Relaxed structures from a DFT study of N on O's site at the threading screw (c-type) dislocation in ZnO (P63mc)

They can include metastable forms and reference structures, such as a clean host or a free molecule. Learned potentials proposed many of the starting structures, and made any amorphous part.

Carriers that the clean core traps (336 O and 336 Zn atoms, charge -1), relaxed in r2SCAN:
672
Lattice="17.7143 -19.567 2.6031 20.9673 19.567 -2.603 0 0 10.4225" pbc="T T T"
O 27.647 12.123 -1.485
O 18.047 12.106 -1.395
O 16.454 14.872 -1.388
O 21.232 12.128 -1.262
O 24.445 12.13 -1.292
O 19.616 14.961 -1.157
Zn 14.754 10.241 -1.063
O 22.836 14.952 -1.098
Zn 16.395 7.48 -0.852
Zn 27.698 10.242 -0.908
Zn 16.376 12.987 -0.855
Zn 26.091 7.433 -0.773
Zn 18.004 10.238 -0.789
O 21.215 17.766 -0.834
Zn 19.613 7.438 -0.665
Zn 21.228 10.247 -0.673
Zn 24.466 10.246 -0.712
Zn 26.087 13.044 -0.7
Zn 17.994 4.652 -0.577
Zn 22.855 7.443 -0.638
Zn 22.843 13.046 -0.592
Zn 19.604 13.056 -0.645
Zn 24.496 4.639 -0.532
Zn 21.238 4.653 -0.475
Zn 17.961 15.85 -0.549
Zn 21.215 15.839 -0.401
Zn 19.631 1.879 -0.231
Zn 22.878 1.873 -0.221
O 5.119 4.65 -0.106
O 32.282 1.887 0.007
Zn 24.446 -0.892 0.131
Zn 1.86 0.902 0.098
Zn 5.105 0.892 0.099
Zn 37.282 0.896 0.137
O 8.299 4.772 0.091
Zn 14.6 -0.886 0.188
Zn 8.306 0.848 0.194
Zn 33.938 0.889 0.246
O 9.764 2.125 0.176
O 34.024 4.656 0.227
Zn 27.647 -0.847 0.252
O 9.99 7.456 0.424
Zn 16.348 -3.661 0.524
Zn 6.721 3.665 0.505
O 11.454 -4.642 0.621
Zn 26.058 -3.664 0.556
O 11.646 4.644 0.608
O 11.596 10.257 0.57
O 30.98 -4.647 0.691
O 30.801 4.649 0.706
Zn 30.872 -1.539 0.821
Zn 11.537 1.539 0.756
O 13.214 7.465 0.79
Zn 27.606 -6.574 0.949
Zn 13.13 -3.585 0.862
Zn 32.476 3.586 0.936
Zn 9.825 3.921 0.93
Zn 8.278 6.577 0.861
O 29.239 7.45 0.921
O 14.81 10.274 0.919
Zn 29.158 -3.921 1.002
O 8.276 -4.613 1.094
O 32.781 -1.993 1.15
O 13.445 1.993 1.084
O 14.835 4.695 1.141
O 16.427 7.47 1.126
O 27.629 10.246 1.07
O 16.4 13.109 1.12
Zn 11.564 -6.495 1.247
O 9.953 -1.713 1.204
O 27.624 4.617 1.17
Zn 11.538 6.523 1.222
O 26.028 7.439 1.203
O 18.02 10.282 1.188
Zn 30.867 -6.519 1.326
O 29.296 1.718 1.273
O 19.614 7.439 1.314
O 22.826 7.443 1.342
O 21.22 10.27 1.306
O 24.428 10.271 1.267
O 19.613 13.105 1.334
O 26.034 13.091 1.281
Zn 9.949 -9.321 1.386
O 5.095 -4.615 1.408
O 17.996 4.61 1.404
Zn 30.917 6.494 1.354
Zn 13.139 9.337 1.388
O 22.822 13.088 1.386
O 17.989 15.925 1.429
Zn 9.97 -3.69 1.512
O 21.217 4.617 1.506
O 24.441 4.616 1.451
Zn 29.301 9.314 1.543
Zn 8.347 -6.51 1.618
O 6.706 -1.81 1.583
O 26.051 1.812 1.633
Zn 29.317 3.693 1.588
Zn 14.734 12.139 1.551
O 21.208 15.896 1.577
Zn 32.483 -3.822 1.734
O 3.489 -1.808 1.743
O 35.693 -1.765 1.716
O 16.357 1.769 1.666
Zn 13.148 3.825 1.658
Zn 27.694 6.509 1.713
Zn 14.755 6.586 1.658
Zn 16.366 9.349 1.707
O 19.595 1.805 1.751
O 22.835 1.809 1.762
Zn 26.062 9.309 1.807
Zn 17.969 12.144 1.836
Zn 27.662 12.083 1.754
Zn 16.308 14.964 1.804
Zn 17.974 6.518 1.906
Zn 19.595 9.323 1.894
Zn 22.832 9.324 1.932
Zn 24.447 12.123 1.938
Zn 6.754 -3.741 2.008
Zn 16.337 3.722 1.998
Zn 21.216 6.524 2.013
Zn 24.456 6.521 1.958
Zn 21.204 12.127 1.968
O 17.93 -0.994 2.088
O 21.205 -0.981 2.081
O 24.468 -0.985 2.12
O 1.86 0.983 2.081
O 5.126 0.985 2.087
O 37.269 0.998 2.122
Zn 26.095 3.742 2.065
Zn 19.562 14.934 2.076
Zn 22.82 14.913 2.131
Zn 3.5 -3.734 2.175
O 14.566 -1.05 2.223
O 8.351 1.014 2.195
Zn 19.588 3.733 2.182
Zn 22.839 3.733 2.197
O 27.69 -1.01 2.252
Zn 33.972 -0.955 2.348
Zn 8.261 -0.925 2.278
Zn 11.064 -0.643 2.26
Zn 30.406 0.645 2.325
Zn 27.603 0.929 2.337
Zn 14.636 0.958 2.288
O 33.907 1.053 2.279
O 19.578 -14.916 2.44
O 19.579 -3.754 2.369
O 22.833 -3.753 2.392
Zn 5.117 -0.957 2.444
Zn 21.18 17.696 2.387
O 16.309 -14.918 2.531
O 16.325 -3.754 2.502
O 26.084 -3.754 2.547
Zn 1.874 -0.948 2.491
Zn 37.306 -0.941 2.492
Zn 17.965 0.946 2.458
Zn 21.213 0.949 2.491
Zn 24.457 0.956 2.477
O 6.747 3.756 2.495
O 17.957 -12.133 2.633
O 21.205 -12.122 2.604
O 19.585 -9.327 2.642
O 17.966 -6.53 2.613
O 21.204 -6.529 2.559
O 24.421 -12.083 2.726
O 22.817 -9.309 2.677
O 24.454 -6.535 2.661
O 11.544 1.121 2.701
O 14.714 -12.115 2.82
O 16.35 -9.339 2.758
O 14.726 -6.572 2.818
Zn 19.571 -1.83 2.802
Zn 22.827 -1.827 2.824
O 30.879 -1.121 2.764
Zn 3.491 1.827 2.807
O 8.347 6.566 2.838
O 26.07 -9.338 2.867
O 27.677 -6.562 2.926
O 13.08 -3.798 2.85
Zn 16.297 -1.807 2.854
Zn 6.714 1.825 2.917
Zn 35.64 1.808 2.903
O 9.949 3.849 2.882
O 32.427 3.8 2.924
Zn 17.96 -15.884 3.013
Zn 21.198 -15.889 2.996
O 13.101 -9.318 3.021
O 29.281 -3.848 2.954
Zn 26.05 -1.822 2.963
O 9.989 9.316 3.023
O 11.467 -12.113 3.129
Zn 17.976 -4.622 3.124
Zn 21.201 -4.624 3.067
Zn 5.096 4.631 3.115
Zn 14.725 -15.903 3.181
Zn 19.589 -13.087 3.185
Zn 22.806 -13.086 3.234
Zn 19.595 -7.445 3.231
O 11.49 -6.507 3.227
Zn 24.428 -4.627 3.154
Zn 9.817 1.918 3.222
O 11.6 6.494 3.205
Zn 16.361 -13.091 3.289
Zn 17.99 -10.279 3.304
Zn 21.2 -10.265 3.268
Zn 22.807 -7.429 3.262
O 30.926 -6.493 3.309
Zn 14.777 -4.673 3.32
Zn 29.152 -1.915 3.285
O 30.846 6.51 3.335
Zn 24.398 -10.235 3.391
O 9.881 -9.31 3.365
Zn 16.393 -7.461 3.353
Zn 26.008 -7.46 3.45
Zn 13.196 -1.934 3.411
Zn 8.252 4.68 3.396
Zn 34.127 4.669 3.393
O 13.206 9.292 3.368
Zn 13.141 -13.075 3.537
Zn 14.767 -10.26 3.489
Zn 27.581 -4.672 3.467
O 9.764 -3.837 3.481
Zn 32.54 1.935 3.476
O 29.245 9.316 3.523
O 14.817 12.11 3.527
Zn 27.641 -10.241 3.647
Zn 13.166 -7.45 3.649
O 8.247 -6.547 3.598
O 13.143 3.585 3.627
O 29.118 3.84 3.558
O 14.79 6.458 3.632
Zn 9.925 7.446 3.642
O 32.472 -3.582 3.702
O 27.606 6.552 3.694
O 16.411 9.287 3.684
O 27.629 12.111 3.733
Zn 11.551 -10.264 3.798
Zn 29.247 -7.431 3.756
Zn 11.544 -4.62 3.819
O 26.02 9.325 3.786
Zn 11.54 10.259 3.804
O 18.022 12.117 3.812
O 16.431 14.948 3.777
Zn 30.805 -4.631 3.943
Zn 11.476 4.639 3.861
Zn 30.896 4.619 3.906
O 18.003 6.464 3.885
O 24.423 6.479 3.939
O 19.62 9.292 3.872
O 22.827 9.305 3.912
O 21.225 12.127 3.948
O 24.436 12.144 3.918
Zn 9.949 -7.454 4.015
O 6.674 -3.648 3.997
O 11.345 -1.379 3.972
O 30.694 1.373 4.04
O 16.376 3.645 3.976
O 21.217 6.482 3.991
Zn 13.123 7.44 4.038
O 26.027 3.65 4.055
Zn 29.305 7.447 4.136
O 19.612 14.95 4.06
O 22.837 14.956 4.112
O 3.459 -3.674 4.155
O 19.595 3.676 4.16
O 22.813 3.674 4.176
Zn 14.75 10.245 4.15
O 8.174 -0.792 4.259
O 33.949 -0.833 4.348
O 14.619 0.84 4.288
O 27.525 0.792 4.318
Zn 12.779 1.725 4.345
Zn 14.691 4.609 4.333
Zn 27.685 10.231 4.311
Zn 16.359 13.056 4.32
Zn 8.27 -4.761 4.375
Zn 9.555 -2.141 4.351
Zn 32.109 -1.72 4.414
O 5.052 -0.878 4.423
O 17.942 0.889 4.434
Zn 28.903 2.139 4.417
Zn 16.351 7.433 4.354
Zn 26.043 7.479 4.445
Zn 17.977 10.242 4.411
O 21.22 17.76 4.37
O 1.84 -0.89 4.47
O 37.273 -0.883 4.469
O 21.19 0.892 4.47
O 24.403 0.876 4.457
Zn 27.62 4.758 4.452
Zn 19.585 7.439 4.541
Zn 21.211 10.246 4.538
Zn 24.444 10.265 4.501
Zn 26.08 13.056 4.512
Zn 5.096 -4.653 4.634
Zn 17.942 4.639 4.636
Zn 22.828 7.45 4.575
Zn 19.592 13.044 4.564
Zn 22.832 13.051 4.62
Zn 21.201 4.656 4.735
Zn 24.443 4.652 4.679
Zn 17.959 15.827 4.672
O 16.356 -1.875 4.843
O 19.603 -1.874 4.784
O 22.866 -1.877 4.806
Zn 35.581 -1.848 4.847
O 3.518 1.874 4.789
Zn 16.247 1.855 4.797
Zn 21.214 15.836 4.804
Zn 6.671 -1.871 4.904
O 26.161 -1.867 4.949
O 6.814 1.863 4.901
O 35.691 1.883 4.892
O 17.955 -15.808 4.993
O 21.21 -15.816 4.976
O 21.227 -4.649 5.047
Zn 3.46 -1.879 4.98
Zn 19.558 1.875 4.972
Zn 22.805 1.878 4.998
Zn 26.016 1.87 4.955
O 17.971 -4.647 5.103
O 24.495 -4.648 5.138
O 5.15 4.642 5.098
O 14.702 -15.81 5.16
O 19.595 -13.036 5.164
O 22.833 -13.03 5.215
O 21.218 -10.236 5.248
O 19.6 -7.443 5.211
O 22.847 -7.431 5.241
O 29.488 -1.887 5.217
O 10.142 1.882 5.154
O 16.345 -13.035 5.268
O 17.986 -10.257 5.282
O 16.383 -7.482 5.33
O 14.792 -4.768 5.3
Zn 17.985 -0.889 5.309
Zn 21.23 -0.9 5.308
Zn 24.489 -0.895 5.348
Zn 1.886 0.901 5.309
Zn 5.146 0.893 5.315
Zn 37.325 0.895 5.343
Zn 17.949 -17.733 5.423
O 24.452 -10.225 5.368
O 26.09 -7.452 5.427
O 27.748 -4.657 5.437
O 13.326 -2.121 5.386
Zn 14.784 -0.844 5.404
Zn 8.489 0.886 5.399
O 8.407 4.65 5.366
O 34.134 4.782 5.374
O 13.109 -12.995 5.512
O 14.732 -10.228 5.468
Zn 27.833 -0.889 5.458
Zn 34.123 0.851 5.464
O 32.669 2.134 5.452
O 13.101 -7.451 5.633
Zn 19.606 -3.675 5.603
Zn 22.844 -3.681 5.62
O 10.004 7.444 5.622
Zn 19.588 -14.941 5.672
O 29.338 -7.458 5.737
Zn 16.369 -3.661 5.714
Zn 6.742 3.661 5.735
Zn 16.358 -14.945 5.769
Zn 21.202 -12.118 5.836
O 11.494 -10.251 5.78
Zn 17.997 -6.478 5.839
Zn 21.214 -6.478 5.793
O 11.445 -4.638 5.817
Zn 26.079 -3.663 5.789
O 11.634 4.641 5.834
O 11.598 10.246 5.784
Zn 17.99 -12.137 5.866
Zn 19.601 -9.3 5.874
Zn 22.81 -9.284 5.914
Zn 24.444 -6.474 5.897
O 30.971 -4.651 5.917
O 30.791 4.654 5.904
Zn 14.78 -12.112 6.04
Zn 24.397 -12.097 5.973
Zn 16.403 -9.331 5.992
O 9.877 -7.455 5.998
Zn 11.553 -1.535 5.966
Zn 30.899 1.543 6.033
O 13.202 7.44 6.014
Zn 26.038 -9.306 6.098
Zn 14.813 -6.573 6.07
Zn 27.664 -6.493 6.145
Zn 13.266 -3.916 6.139
Zn 29.296 -3.587 6.147
Zn 9.958 3.585 6.074
Zn 8.332 6.492 6.056
O 29.23 7.479 6.119
O 14.81 10.248 6.128
Zn 13.164 -9.323 6.25
Zn 32.612 3.925 6.215
O 9.645 -1.988 6.295
O 14.813 4.612 6.306
O 16.411 7.436 6.331
O 27.644 10.289 6.29
O 16.45 13.014 6.3
Zn 11.558 -12.128 6.371
Zn 11.553 -6.518 6.43
O 8.255 -4.689 6.351
O 13.137 1.714 6.415
O 28.991 1.997 6.361
O 27.604 4.702 6.427
O 26.017 7.477 6.423
O 18.03 10.235 6.389
O 32.474 -1.717 6.483
Zn 11.523 6.494 6.459
Zn 30.903 6.526 6.54
O 19.62 7.426 6.521
O 21.228 10.264 6.517
O 24.43 10.286 6.48
O 19.631 13.087 6.545
O 26.053 13.108 6.492
Zn 9.952 -9.328 6.594
Zn 30.855 -6.496 6.564
O 5.092 -4.602 6.614
O 17.996 4.613 6.62
O 22.83 7.442 6.554
Zn 13.139 9.316 6.597
O 22.837 13.091 6.598
Zn 13.119 3.691 6.723
O 21.225 4.613 6.716
O 24.444 4.613 6.659
Zn 14.752 12.116 6.742
O 18.029 15.918 6.662
Zn 32.454 -3.692 6.799
O 35.719 -1.811 6.844
O 16.385 1.811 6.795
Zn 14.742 6.509 6.831
Zn 29.309 9.34 6.756
O 21.242 15.895 6.784
Zn 8.336 -6.579 6.867
Zn 9.943 -3.821 6.869
O 6.733 -1.764 6.877
O 26.08 1.77 6.928
Zn 29.289 3.826 6.946
Zn 16.365 9.317 6.907
O 3.494 -1.801 6.962
O 19.603 1.809 6.955
O 22.844 1.804 6.98
Zn 27.684 6.587 6.962
Zn 26.073 9.35 7.027
Zn 18.011 12.082 7.049
Zn 17.974 6.521 7.115
Zn 19.611 9.305 7.106
Zn 22.844 9.323 7.144
Zn 16.437 14.807 7.059
Zn 6.753 -3.717 7.208
Zn 16.337 3.741 7.219
Zn 21.223 6.518 7.224
Zn 24.461 6.519 7.171
Zn 21.227 12.119 7.181
Zn 24.469 12.138 7.151
O 17.966 -0.983 7.298
O 21.231 -0.981 7.292
O 24.503 -0.996 7.332
O 1.883 0.984 7.292
O 5.158 0.997 7.3
O 37.302 0.988 7.331
Zn 26.098 3.721 7.266
Zn 19.613 14.914 7.285
Zn 22.855 14.916 7.343
O 17.97 -17.686 7.405
Zn 3.5 -3.729 7.392
O 14.74 -1.012 7.406
O 8.523 1.053 7.434
Zn 19.593 3.734 7.387
Zn 22.847 3.73 7.414
O 27.865 -1.05 7.491
Zn 8.455 -0.955 7.5
Zn 34.168 -0.927 7.548
Zn 31.366 -0.643 7.537
Zn 12.026 0.645 7.471
Zn 14.83 0.927 7.489
O 34.08 1.013 7.464
O 22.851 -3.758 7.601
O 19.599 -3.75 7.583
Zn 27.799 0.958 7.56
Zn 21.251 17.691 7.606
O 16.341 -14.911 7.749
O 19.599 -14.917 7.652
O 16.345 -3.753 7.705
Zn 37.313 -0.954 7.688
Zn 1.875 -0.947 7.703
Zn 5.124 -0.943 7.669
Zn 21.218 0.95 7.703
Zn 24.467 0.943 7.703
Zn 17.974 0.958 7.655
O 6.763 3.755 7.714
O 17.976 -12.129 7.845
O 21.224 -12.128 7.816
O 17.979 -6.53 7.82
O 21.217 -6.534 7.772
O 26.103 -3.756 7.767
O 24.463 -12.127 7.948
O 19.598 -9.329 7.854
O 22.836 -9.325 7.891
O 24.463 -6.534 7.875
O 11.547 -1.119 7.912
O 14.755 -12.069 8.019
O 16.37 -9.324 7.97
O 14.747 -6.56 8.047
Zn 19.601 -1.825 8.018
Zn 22.856 -1.833 8.03
O 30.892 1.123 7.976
Zn 3.516 1.832 8.014
O 8.36 6.57 8.032
O 26.078 -9.345 8.075
O 27.696 -6.574 8.119
O 13.143 -3.845 8.092
O 29.344 -3.8 8.135
Zn 16.378 -1.821 8.127
Zn 26.132 -1.807 8.114
Zn 6.793 1.808 8.066
O 10.009 3.798 8.062
Zn 17.982 -15.885 8.226
Zn 21.22 -15.889 8.205
O 13.107 -9.306 8.23
Zn 35.72 1.825 8.175
O 32.489 3.851 8.167
O 9.982 9.312 8.235
Zn 17.998 -4.625 8.324
Zn 21.22 -4.628 8.278
Zn 5.111 4.62 8.336
Zn 14.745 -15.9 8.372
Zn 19.604 -13.088 8.398
Zn 22.823 -13.096 8.45
O 11.481 -12.096 8.355
Zn 19.607 -7.447 8.442
O 11.491 -6.487 8.413
Zn 24.448 -4.623 8.376
Zn 13.274 -1.914 8.433
O 11.598 6.505 8.44
Zn 16.376 -13.082 8.495
Zn 18.002 -10.277 8.518
Zn 21.212 -10.27 8.48
Zn 22.821 -7.44 8.472
O 30.926 -6.511 8.545
Zn 32.618 1.918 8.498
Zn 8.312 4.671 8.533
O 30.844 6.499 8.522
Zn 24.42 -10.266 8.596
O 9.885 -9.281 8.575
Zn 16.415 -7.456 8.58
Zn 26.026 -7.461 8.647
Zn 14.84 -4.674 8.606
Zn 27.645 -4.671 8.603
Zn 9.893 1.935 8.623
O 13.207 9.304 8.577
Zn 14.784 -10.227 8.706
Zn 29.231 -1.935 8.687
O 13.324 3.837 8.694
Zn 34.189 4.677 8.679
O 29.249 9.301 8.734
O 14.828 12.101 8.725
Zn 13.196 -12.988 8.766
O 8.3 -6.452 8.842
O 32.654 -3.84 8.768
O 9.947 -3.581 8.838
O 14.842 6.546 8.812
Zn 27.643 -10.26 8.856
Zn 13.168 -7.436 8.85
O 29.298 3.586 8.914
O 27.658 6.464 8.936
Zn 9.921 7.444 8.863
O 16.431 9.318 8.888
Zn 11.553 -10.239 9.013
Zn 29.247 -7.443 8.976
Zn 11.545 4.619 9.032
O 26.044 9.296 9.003
Zn 11.535 10.249 9.013
Zn 11.615 -4.633 9.071
Zn 30.876 -4.619 9.116
O 18.024 6.475 9.097
O 24.446 6.468 9.149
O 19.638 9.289 9.085
O 22.84 9.3 9.123
Zn 9.969 -7.43 9.248
O 6.714 -3.641 9.186
O 11.743 1.38 9.184
O 16.416 3.649 9.209
O 26.069 3.646 9.244
Zn 30.965 4.636 9.156
O 21.238 6.478 9.203
Zn 13.139 7.449 9.229
O 31.078 -1.375 9.25
O 3.494 -3.672 9.371
O 19.632 3.675 9.367
O 22.851 3.674 9.392
Zn 29.322 7.436 9.367
Zn 8.4 -4.603 9.543
O 8.472 -0.835 9.5
O 34.246 -0.791 9.529
O 14.915 0.793 9.471
Zn 6.739 -7.424 9.563
Zn 32.869 -2.14 9.629
Zn 10.312 -1.721 9.557
O 5.148 -0.886 9.646
O 27.822 0.837 9.559
O 18.038 0.879 9.634
Zn 29.662 1.724 9.626
Zn 13.535 2.141 9.563
Zn 27.749 4.608 9.619
Zn 14.819 4.76 9.588
O 1.899 -0.889 9.682
O 37.368 -0.874 9.668
O 21.251 0.892 9.682
O 24.499 0.886 9.68
Zn 5.148 -4.633 9.847
Zn 6.843 -1.85 10.008
O 19.572 -1.873 9.999
O 22.834 -1.879 10.012
O 3.487 1.877 9.996
O 16.276 -1.862 10.112
O 26.08 -1.88 10.102
O 6.735 1.878 10.055
Zn 16.419 1.872 10.116
Zn 26.19 1.852 10.059
O 17.968 -15.811 10.207
O 21.22 -15.811 10.185
Zn 3.532 -1.872 10.183
Zn 35.755 -1.868 10.166
O 35.611 1.867 10.16
O 17.94 -4.641 10.308
O 21.205 -4.648 10.258
O 14.718 -15.809 10.363
O 19.591 -13.031 10.376
O 22.83 -13.04 10.428
O 19.58 -7.438 10.422
O 24.463 -4.654 10.356
O 12.946 -1.881 10.364
O 16.346 -13.026 10.477
O 17.968 -10.239 10.497
O 21.207 -10.238 10.459
O 22.827 -7.437 10.45
Zn 17.943 -0.891 10.526
Zn 21.204 -0.9 10.52
Zn 17.975 -17.736 10.639
O 24.435 -10.243 10.572
O 26.047 -7.495 10.625
O 16.34 -7.438 10.555
O 27.636 -4.777 10.584
O 14.682 -4.649 10.576
O 13.126 -12.999 10.742
O 14.727 -10.219 10.684
O 29.102 -2.13 10.663
O 13.084 -7.443 10.83
Zn 19.583 -3.677 10.812
Zn 22.822 -3.68 10.833
Zn 19.599 -14.937 10.882
Zn 16.374 -14.935 10.97
Zn 21.204 -12.12 11.048
O 11.491 -10.247 10.99
O 29.321 -7.461 10.96
Zn 21.2 -6.478 11.003
Zn 17.989 -12.124 11.076
Zn 19.594 -9.296 11.086
Zn 22.804 -9.29 11.12
Zn 17.982 -6.47 11.057
Zn 24.426 -6.482 11.101
Zn 24.403 -12.116 11.171
Zn 16.387 -9.297 11.205
O 9.886 -7.445 11.224
Zn 14.793 -12.097 11.266
Zn 26.017 -9.338 11.309
Zn 14.756 -6.491 11.266
Zn 13.159 -9.306 11.463
Zn 11.555 -12.127 11.571
O 17.938 -17.688 12.621
